Relaxed structures from a DFT study of AsEt3 adsorbed on hydroxylated α-Al2O3(0001), with 15.3 bridging OH per nm²

They can include metastable forms and reference structures, such as a clean host or a free molecule. Learned potentials proposed many of the starting structures, and made any amorphous part.

The free adsorbate (AsC6H15), relaxed in r2SCAN+rVV10:
22
AsC6H15
As 0.599 0.253 1.009
C -1.878 -0.945 1.979
C -0.626 -1.29 1.186
H -2.508 -1.825 2.13
H -1.628 -0.544 2.963
H -2.482 -0.196 1.463
H -0.876 -1.667 0.192
H -0.05 -2.068 1.691
C -1.174 0.796 -1.353
C -0.543 1.42 -0.121
H -1.829 -0.037 -1.094
H -1.778 1.528 -1.896
H -0.42 0.42 -2.047
H 0.089 2.269 -0.391
H -1.307 1.816 0.553
C 2.633 0.521 -1.067
C 1.739 -0.52 -0.412
H 2.046 1.278 -1.591
H 3.248 1.038 -0.327
H 3.306 0.066 -1.797
H 2.337 -1.293 0.077
H 1.105 -1.02 -1.148

A slab (Al49AsC6H36O84), relaxed in r2SCAN+rVV10 with the first 35 atoms held:
176
Lattice="12.5758 0 0 -6.2879 10.891 0 0 0 31" pbc="T T F"
Al 0.001 0 5
Al 8.085 1.556 5
Al 3.594 3.112 5
Al -0.897 4.668 5
Al 7.187 6.224 5
Al 2.696 7.78 5
Al -1.796 9.335 5
O 11.002 0.59 5.137
O 1.299 1.069 5.137
O 3.871 1.453 5.137
O 6.511 2.146 5.137
O 9.383 2.625 5.137
O -0.621 3.009 5.137
O 2.019 3.702 5.137
O 4.892 4.181 5.137
O 7.464 4.565 5.137
O -2.472 5.258 5.137
O 0.401 5.737 5.137
O 2.972 6.121 5.137
O 5.612 6.814 5.137
O -4.091 7.293 5.137
O -1.519 7.677 5.137
O 1.121 8.369 5.137
O 3.994 8.848 5.137
O 6.565 9.233 5.137
O -3.37 9.925 5.137
O -0.498 10.404 5.137
O 2.074 10.789 5.137
Al 5.391 1.038 6.002
Al 0.899 2.594 6.002
Al 8.984 4.149 6.002
Al 4.492 5.705 6.002
Al 0.001 7.261 6.002
Al -4.49 8.817 6.002
Al 3.594 10.373 6.002
Al 2.695 0.519 6.281
Al 10.78 2.075 6.281
Al 6.289 3.631 6.281
Al 1.797 5.187 6.281
Al -2.694 6.742 6.28
Al 5.391 8.299 6.281
Al 0.899 9.854 6.28
O 4.275 0.066 7.281
O 6.789 0.559 7.278
O 9.597 0.933 7.279
O -0.217 1.622 7.279
O 2.297 2.115 7.277
O 5.106 2.489 7.279
O 7.868 3.177 7.282
O 10.381 3.671 7.278
O 0.614 4.045 7.278
O 3.377 4.734 7.279
O 5.891 5.227 7.278
O 8.699 5.601 7.279
O -1.114 6.289 7.28
O 1.399 6.783 7.279
O 4.208 7.157 7.28
O 6.97 7.845 7.281
O -3.092 8.338 7.277
O -0.283 8.712 7.278
O 2.479 9.401 7.281
O 4.992 9.894 7.278
O -4.775 10.267 7.278
Al -1.796 9.334 8.149
Al 0.002 0 8.152
Al 8.086 1.554 8.151
Al 3.594 3.112 8.152
Al -0.896 4.666 8.15
Al 7.187 6.223 8.151
Al 2.697 7.778 8.151
Al 5.385 1.039 8.611
Al 0.896 2.594 8.612
Al 8.98 4.15 8.611
Al 4.489 5.706 8.612
Al -0.001 7.262 8.61
Al -4.495 8.819 8.611
Al 3.592 10.374 8.611
O 8.361 0.121 9.464
O 11.184 0.477 9.468
O 1.109 0.961 9.459
O 3.867 1.676 9.464
O 6.694 2.033 9.47
O 9.196 2.521 9.467
O -0.623 3.234 9.463
O 2.203 3.594 9.463
O 4.705 4.078 9.466
O 7.462 4.789 9.465
O -2.29 5.146 9.468
O 0.213 5.633 9.467
O 2.971 6.344 9.465
O 5.796 6.701 9.47
O 8.297 7.188 9.465
O -1.52 7.9 9.461
O 1.306 8.257 9.467
O 3.807 8.744 9.467
O 6.564 9.455 9.466
O -3.188 9.812 9.469
O -0.683 10.3 9.465
Al 2.689 0.517 10.393
Al 10.781 2.073 10.385
Al 6.288 3.63 10.385
Al 1.798 5.184 10.386
Al -2.695 6.742 10.381
Al 5.391 8.298 10.388
Al 0.902 9.853 10.382
Al 12.556 0.02 10.724
Al 8.062 1.578 10.724
Al 3.57 3.127 10.723
Al -0.922 4.689 10.722
Al 7.164 6.245 10.723
Al 2.674 7.799 10.722
Al -1.816 9.356 10.717
O 6.943 0.441 11.617
H 4.814 0.618 11.627
O 9.604 1.1 11.569
O -0.424 1.545 11.624
O 2.423 2.007 11.576
H 0.334 2.154 11.639
O 5.115 2.656 11.563
O 7.661 3.099 11.631
O -2.045 3.555 11.611
O 0.619 4.217 11.57
O 3.171 4.649 11.634
O 6.04 5.112 11.613
O 8.705 5.771 11.571
O -1.322 6.212 11.628
O 1.551 6.666 11.613
H -0.566 6.824 11.644
O 4.215 7.323 11.57
O 6.766 7.768 11.63
O -2.938 8.221 11.606
H 7.515 8.389 11.643
O -0.273 8.876 11.564
O 2.273 9.321 11.629
O 5.14 9.779 11.611
H 3.028 9.934 11.649
O -4.772 10.443 11.582
O -2.214 10.879 11.619
H 8.415 3.712 11.652
H 3.926 5.263 11.652
H 7.362 0.142 12.428
H -1.64 3.265 12.432
H 6.441 4.821 12.436
H 1.955 6.377 12.434
H -2.535 7.907 12.419
H 5.543 9.501 12.438
H 9.774 1.362 12.473
H 2.651 1.748 12.476
H 5.268 2.943 12.463
H 0.78 4.483 12.474
H 8.866 6.044 12.474
H 4.381 7.591 12.473
H -0.08 9.116 12.469
H -4.614 10.75 12.481
H 5.26 1.16 13.795
H -1.988 9.455 13.82
H -4.323 8.55 14.033
H 3.978 3.352 14.138
As 3.042 0.484 14.7
C 4.781 1.414 14.744
H 5.601 3.424 14.838
C -2.533 9.54 14.762
C 4.631 2.921 14.904
H -3.196 7.476 14.864
C -3.622 8.484 14.868
H 5.391 0.988 15.543
H -1.812 9.462 15.579
H -4.192 8.586 15.795
H 4.202 3.182 15.875
C 2.481 0.725 16.588
H 1.558 0.15 16.692
H 2.194 1.776 16.672
H 4.406 0.924 17.582
H -2.536 10.179 17.612
C 3.484 0.346 17.665
H 3.074 0.528 18.662

A slab (Al49AsC6H36O84), relaxed in r2SCAN+rVV10 with the first 35 atoms held:
176
Lattice="12.5758 0 0 -6.2879 10.891 0 0 0 31" pbc="T T F"
Al 0.001 0 5
Al 8.085 1.556 5
Al 3.594 3.112 5
Al -0.897 4.668 5
Al 7.187 6.224 5
Al 2.696 7.78 5
Al -1.796 9.335 5
O 11.002 0.59 5.137
O 1.299 1.069 5.137
O 3.871 1.453 5.137
O 6.511 2.146 5.137
O 9.383 2.625 5.137
O -0.621 3.009 5.137
O 2.019 3.702 5.137
O 4.892 4.181 5.137
O 7.464 4.565 5.137
O -2.472 5.258 5.137
O 0.401 5.737 5.137
O 2.972 6.121 5.137
O 5.612 6.814 5.137
O -4.091 7.293 5.137
O -1.519 7.677 5.137
O 1.121 8.369 5.137
O 3.994 8.848 5.137
O 6.565 9.233 5.137
O -3.37 9.925 5.137
O -0.498 10.404 5.137
O 2.074 10.789 5.137
Al 5.391 1.038 6.002
Al 0.899 2.594 6.002
Al 8.984 4.149 6.002
Al 4.492 5.705 6.002
Al 0.001 7.261 6.002
Al -4.49 8.817 6.002
Al 3.594 10.373 6.002
Al 2.696 0.519 6.281
Al 10.78 2.075 6.281
Al 6.289 3.631 6.281
Al 1.797 5.187 6.281
Al -2.694 6.742 6.281
Al 5.391 8.298 6.281
Al 0.899 9.854 6.281
O 4.275 0.065 7.28
O 6.789 0.558 7.277
O 9.598 0.933 7.279
O -0.217 1.621 7.281
O 2.297 2.115 7.278
O 5.106 2.488 7.277
O 7.869 3.177 7.28
O 10.382 3.671 7.278
O 0.615 4.045 7.279
O 3.376 4.733 7.28
O 5.89 5.227 7.278
O 8.699 5.601 7.279
O -1.114 6.289 7.281
O 1.399 6.783 7.279
O 4.208 7.157 7.279
O 6.97 7.845 7.282
O -3.092 8.338 7.279
O -0.283 8.712 7.279
O 2.479 9.401 7.28
O 4.992 9.895 7.279
O -4.775 10.268 7.279
Al 3.595 3.111 8.15
Al 2.696 7.779 8.149
Al 8.085 1.555 8.151
Al -0.897 4.666 8.15
Al 7.187 6.221 8.153
Al -1.795 9.334 8.151
Al -6.286 10.889 8.151
Al 5.388 1.038 8.61
Al 0.896 2.594 8.611
Al 8.979 4.15 8.613
Al 4.489 5.705 8.611
Al -0.002 7.262 8.611
Al -4.494 8.816 8.612
Al 3.591 10.375 8.611
O 8.36 0.121 9.464
O 11.186 0.477 9.471
O 1.111 0.964 9.465
O 3.867 1.675 9.46
O 6.695 2.033 9.464
O 9.199 2.52 9.465
O -0.621 3.233 9.466
O 2.2 3.589 9.471
O 4.702 4.074 9.461
O 7.459 4.788 9.463
O -2.288 5.145 9.468
O 0.214 5.632 9.466
O 2.971 6.345 9.466
O 5.794 6.702 9.469
O 8.297 7.187 9.468
O -1.521 7.9 9.465
O 1.305 8.259 9.467
O 3.808 8.746 9.465
O 6.564 9.456 9.465
O -3.187 9.812 9.468
O -0.685 10.299 9.466
Al 2.695 0.517 10.381
Al 10.78 2.073 10.388
Al 6.286 3.626 10.392
Al 1.798 5.185 10.386
Al -2.695 6.741 10.387
Al 5.392 8.296 10.386
Al 0.899 9.854 10.387
Al 12.555 0.02 10.724
Al 8.062 1.579 10.721
Al 3.576 3.128 10.72
Al -0.921 4.688 10.72
Al 7.163 6.236 10.727
Al 2.673 7.803 10.718
Al -1.819 9.356 10.723
O 6.936 0.444 11.606
H 4.821 0.607 11.644
O 9.603 1.099 11.569
O -0.422 1.541 11.632
O 2.446 1.998 11.606
O 5.112 2.655 11.568
O 7.66 3.097 11.621
O -2.042 3.554 11.612
O 0.62 4.218 11.58
O 3.176 4.657 11.624
O 6.025 5.113 11.594
H 3.938 5.263 11.625
O 8.708 5.763 11.565
O -1.32 6.209 11.629
O 1.543 6.671 11.604
H -0.569 6.827 11.645
O 4.21 7.333 11.577
O 6.766 7.762 11.63
O -2.944 8.223 11.611
H 7.522 8.373 11.648
O -0.278 8.879 11.569
O 2.271 9.321 11.63
O 5.148 9.776 11.617
O -4.766 10.436 11.569
O -2.218 10.88 11.628
H 0.332 2.155 11.655
H 8.404 3.721 11.651
H 3.02 9.941 11.651
H 7.326 0.17 12.439
H 2.851 1.692 12.421
H -1.639 3.266 12.434
H 1.927 6.404 12.442
H -2.549 7.934 12.436
H 5.561 9.485 12.434
H 9.763 1.37 12.473
H 5.282 2.924 12.477
H 0.749 4.529 12.476
H 6.317 4.819 12.462
H 8.876 5.997 12.477
H 4.352 7.657 12.466
H -0.111 9.146 12.472
H -4.596 10.703 12.472
H 2.572 3.442 13.801
H 3.528 6.008 13.835
H 5.871 6.891 13.975
H 3.777 1.228 14.222
As 4.769 4.081 14.746
C 3.008 3.194 14.772
C 4.088 5.931 14.77
C 5.194 6.975 14.829
H 4.779 7.988 14.826
H 2.137 1.207 14.882
C 3.116 1.688 14.964
H 2.387 3.652 15.546
H 3.378 6.043 15.593
H 5.788 6.88 15.741
H 3.52 1.435 15.947
C 5.297 3.876 16.647
H 5.625 2.838 16.746
H 6.195 4.489 16.764
H 3.373 3.591 17.615
H 3.931 5.262 17.617
C 4.257 4.224 17.698
H 4.66 4.088 18.706

A slab (Al49AsC6H36O84), relaxed in r2SCAN+rVV10 with the first 35 atoms held:
176
Lattice="12.5758 0 0 -6.2879 10.891 0 0 0 31" pbc="T T F"
Al 0.001 0 5
Al 8.085 1.556 5
Al 3.594 3.112 5
Al -0.897 4.668 5
Al 7.187 6.224 5
Al 2.696 7.78 5
Al -1.796 9.335 5
O 11.002 0.59 5.137
O 1.299 1.069 5.137
O 3.871 1.453 5.137
O 6.511 2.146 5.137
O 9.383 2.625 5.137
O -0.621 3.009 5.137
O 2.019 3.702 5.137
O 4.892 4.181 5.137
O 7.464 4.565 5.137
O -2.472 5.258 5.137
O 0.401 5.737 5.137
O 2.972 6.121 5.137
O 5.612 6.814 5.137
O -4.091 7.293 5.137
O -1.519 7.677 5.137
O 1.121 8.369 5.137
O 3.994 8.848 5.137
O 6.565 9.233 5.137
O -3.37 9.925 5.137
O -0.498 10.404 5.137
O 2.074 10.789 5.137
Al 5.391 1.038 6.002
Al 0.899 2.594 6.002
Al 8.984 4.149 6.002
Al 4.492 5.705 6.002
Al 0.001 7.261 6.002
Al -4.49 8.817 6.002
Al 3.594 10.373 6.002
Al 2.696 0.519 6.28
Al 10.78 2.075 6.28
Al 6.289 3.631 6.281
Al 1.797 5.187 6.28
Al -2.694 6.743 6.28
Al 5.391 8.298 6.281
Al 0.899 9.854 6.28
O 4.275 0.065 7.281
O 6.789 0.559 7.279
O 9.598 0.933 7.279
O -0.217 1.622 7.279
O 2.297 2.115 7.276
O 5.107 2.489 7.279
O 7.868 3.177 7.282
O 10.381 3.671 7.278
O 0.613 4.045 7.278
O 3.378 4.734 7.279
O 5.891 5.227 7.279
O 8.699 5.601 7.28
O -1.115 6.289 7.28
O 1.399 6.782 7.278
O 4.209 7.157 7.28
O 6.97 7.845 7.282
O -3.093 8.338 7.279
O -0.283 8.712 7.279
O 2.48 9.401 7.28
O 4.993 9.895 7.279
O -4.774 10.267 7.279
Al 0.003 0 8.149
Al 3.594 3.111 8.15
Al 8.086 1.554 8.151
Al -0.898 4.666 8.15
Al 7.187 6.222 8.153
Al 2.697 7.778 8.15
Al -1.796 9.333 8.151
Al 5.386 1.039 8.612
Al 0.896 2.595 8.61
Al 8.979 4.15 8.613
Al 4.49 5.705 8.613
Al -0.001 7.262 8.61
Al -4.493 8.818 8.613
Al 3.592 10.373 8.61
O 8.362 0.121 9.462
O 11.185 0.478 9.468
O 1.11 0.964 9.46
O 3.866 1.676 9.461
O 6.692 2.033 9.472
O 9.196 2.521 9.468
O -0.624 3.233 9.463
O 2.203 3.595 9.459
O 4.705 4.076 9.466
O 7.461 4.788 9.468
O -2.29 5.145 9.469
O 0.213 5.633 9.466
O 2.972 6.345 9.464
O 5.797 6.701 9.472
O 8.298 7.189 9.469
O -1.522 7.899 9.461
O 1.309 8.257 9.464
O 3.809 8.745 9.468
O 6.564 9.455 9.467
O -3.189 9.811 9.474
O -0.683 10.297 9.465
Al 2.693 0.521 10.395
Al 10.781 2.073 10.388
Al 6.285 3.628 10.393
Al 1.798 5.185 10.383
Al -2.693 6.741 10.383
Al 5.391 8.297 10.39
Al 0.903 9.854 10.381
Al 12.552 0.019 10.717
Al 8.063 1.577 10.723
Al 3.564 3.128 10.718
Al -0.921 4.686 10.723
Al 7.165 6.243 10.725
Al 2.675 7.799 10.721
Al -1.813 9.355 10.722
O 6.942 0.44 11.606
H 4.807 0.621 11.645
O 9.605 1.099 11.569
O -0.419 1.541 11.628
O 2.433 2.004 11.59
H 0.34 2.151 11.639
O 5.104 2.656 11.571
O 7.661 3.095 11.634
O -2.043 3.553 11.613
O 0.622 4.213 11.564
O 3.168 4.652 11.626
O 6.041 5.11 11.615
H 3.923 5.265 11.648
O 8.708 5.769 11.572
O -1.318 6.21 11.627
O 1.549 6.668 11.611
H -0.559 6.817 11.635
O 4.214 7.323 11.571
O 6.764 7.764 11.635
O -2.928 8.22 11.624
O -0.266 8.869 11.553
O 2.273 9.319 11.63
O 5.143 9.778 11.614
O -4.775 10.442 11.578
O -2.216 10.876 11.621
H 8.414 3.71 11.655
H 7.513 8.383 11.666
H 3.026 9.933 11.655
H 7.342 0.15 12.429
H -1.64 3.266 12.435
H 6.438 4.819 12.44
H 1.952 6.372 12.431
H -2.493 7.899 12.419
H 5.552 9.498 12.437
H 9.769 1.361 12.474
H 2.754 1.8 12.48
H 5.208 2.938 12.48
H 0.801 4.452 12.472
H 8.869 6.043 12.474
H 4.379 7.592 12.474
H -0.041 9.043 12.466
H -4.645 10.801 12.457
H -3.474 9.597 13.716
H -0.833 10.532 13.732
H 6.469 1.888 14.026
H -5.636 10.855 14.34
C 5.389 0.128 14.707
As 3.557 0.858 14.726
C -3.658 10.005 14.714
H 6.923 9.162 14.841
H 7.465 0.73 14.894
C 6.471 1.186 14.863
C -5.151 10.122 14.993
H -3.173 9.343 15.436
H -0.824 10.248 15.478
H 6.352 1.755 15.788
H -5.344 10.437 16.021
C 3.388 1.316 16.65
H 2.341 1.602 16.786
H 3.97 2.232 16.784
H -3.066 10.23 17.54
H 4.855 0 17.567
C 3.799 0.258 17.66
H 3.64 0.61 18.683

A slab (Al49AsC6H36O84), relaxed in r2SCAN+rVV10 with the first 35 atoms held:
176
Lattice="12.5758 0 0 -6.2879 10.891 0 0 0 31" pbc="T T F"
Al 0.001 0 5
Al 8.085 1.556 5
Al 3.594 3.112 5
Al -0.897 4.668 5
Al 7.187 6.224 5
Al 2.696 7.78 5
Al -1.796 9.335 5
O 11.002 0.59 5.137
O 1.299 1.069 5.137
O 3.871 1.453 5.137
O 6.511 2.146 5.137
O 9.383 2.625 5.137
O -0.621 3.009 5.137
O 2.019 3.702 5.137
O 4.892 4.181 5.137
O 7.464 4.565 5.137
O -2.472 5.258 5.137
O 0.401 5.737 5.137
O 2.972 6.121 5.137
O 5.612 6.814 5.137
O -4.091 7.293 5.137
O -1.519 7.677 5.137
O 1.121 8.369 5.137
O 3.994 8.848 5.137
O 6.565 9.233 5.137
O -3.37 9.925 5.137
O -0.498 10.404 5.137
O 2.074 10.789 5.137
Al 5.391 1.038 6.002
Al 0.899 2.594 6.002
Al 8.984 4.149 6.002
Al 4.492 5.705 6.002
Al 0.001 7.261 6.002
Al -4.49 8.817 6.002
Al 3.594 10.373 6.002
Al 2.696 0.519 6.281
Al 10.78 2.075 6.28
Al 6.288 3.631 6.281
Al 1.797 5.187 6.28
Al -2.694 6.742 6.281
Al 5.391 8.298 6.281
Al 0.899 9.854 6.281
O 4.275 0.065 7.281
O 6.788 0.559 7.279
O 9.597 0.933 7.279
O -0.217 1.622 7.279
O 2.297 2.115 7.276
O 5.106 2.489 7.279
O 7.868 3.177 7.282
O 10.381 3.67 7.278
O 0.614 4.045 7.278
O 3.378 4.734 7.279
O 5.891 5.227 7.279
O 8.699 5.601 7.28
O -1.115 6.289 7.28
O 1.399 6.782 7.278
O 4.209 7.157 7.28
O 6.97 7.845 7.282
O -3.093 8.338 7.278
O -0.283 8.712 7.279
O 2.48 9.401 7.28
O 4.993 9.895 7.279
O -4.774 10.267 7.279
Al 0.003 0 8.149
Al 3.594 3.111 8.15
Al 8.085 1.554 8.152
Al -0.898 4.666 8.15
Al 7.187 6.222 8.153
Al 2.697 7.778 8.15
Al -1.796 9.333 8.151
Al 5.385 1.038 8.612
Al 0.896 2.595 8.61
Al 8.978 4.149 8.612
Al 4.49 5.705 8.612
Al -0.001 7.262 8.61
Al -4.494 8.818 8.612
Al 3.592 10.373 8.611
O 8.361 0.121 9.463
O 11.184 0.478 9.468
O 1.109 0.964 9.46
O 3.866 1.676 9.461
O 6.692 2.033 9.473
O 9.195 2.52 9.469
O -0.624 3.232 9.463
O 2.203 3.595 9.459
O 4.705 4.076 9.466
O 7.461 4.788 9.467
O -2.29 5.144 9.469
O 0.213 5.633 9.466
O 2.972 6.345 9.464
O 5.797 6.701 9.472
O 8.298 7.189 9.469
O -1.522 7.899 9.461
O 1.308 8.257 9.464
O 3.808 8.745 9.468
O 6.564 9.455 9.466
O -3.189 9.81 9.474
O -0.684 10.297 9.464
Al 2.693 0.52 10.393
Al 10.78 2.072 10.387
Al 6.285 3.628 10.393
Al 1.797 5.185 10.383
Al -2.693 6.74 10.382
Al 5.391 8.297 10.39
Al 0.902 9.853 10.381
Al 12.552 0.019 10.717
Al 8.061 1.576 10.725
Al 3.564 3.128 10.719
Al -0.921 4.685 10.722
Al 7.165 6.243 10.725
Al 2.674 7.799 10.721
Al -1.814 9.355 10.721
O 6.938 0.439 11.608
H 4.807 0.618 11.646
O 9.603 1.098 11.57
O -0.42 1.541 11.628
O 2.431 2.004 11.588
H 0.338 2.151 11.639
O 5.104 2.657 11.572
O 7.661 3.095 11.635
O -2.044 3.553 11.613
O 0.621 4.213 11.564
O 3.168 4.652 11.626
O 6.041 5.11 11.616
H 3.923 5.266 11.648
O 8.708 5.769 11.57
O -1.318 6.209 11.627
O 1.549 6.668 11.611
H -0.558 6.815 11.635
O 4.214 7.323 11.57
O 6.765 7.764 11.635
O -2.927 8.218 11.625
O -0.267 8.869 11.553
O 2.272 9.319 11.63
O 5.144 9.778 11.614
O -4.774 10.444 11.578
O -2.218 10.875 11.619
H 8.414 3.709 11.655
H 7.514 8.383 11.664
H 3.024 9.934 11.655
H 7.329 0.151 12.435
H -1.641 3.265 12.435
H 6.44 4.819 12.439
H 1.953 6.371 12.431
H -2.486 7.893 12.414
H 5.551 9.498 12.437
H 9.767 1.362 12.475
H 2.741 1.793 12.479
H 5.21 2.944 12.48
H 0.799 4.452 12.472
H 8.87 6.039 12.473
H 4.379 7.591 12.474
H -0.042 9.045 12.465
H -4.641 10.807 12.454
H -3.601 9.475 13.713
H -0.951 10.43 13.761
H 6.326 1.794 14.08
H -5.772 10.737 14.287
C 5.248 0.025 14.735
As 3.414 0.749 14.715
C -3.8 9.893 14.703
H 6.78 9.049 14.806
C 6.321 1.089 14.914
H 7.318 0.639 14.96
C -5.298 10.011 14.957
H -3.327 9.238 15.439
H -0.977 10.146 15.508
H 6.182 1.654 15.839
H -5.509 10.337 15.978
C 3.204 1.222 16.632
H 2.153 1.499 16.745
H 3.775 2.143 16.77
H -3.255 10.143 17.537
H -1.625 10.809 17.579
C 3.605 0.174 17.656
H 3.432 0.535 18.674
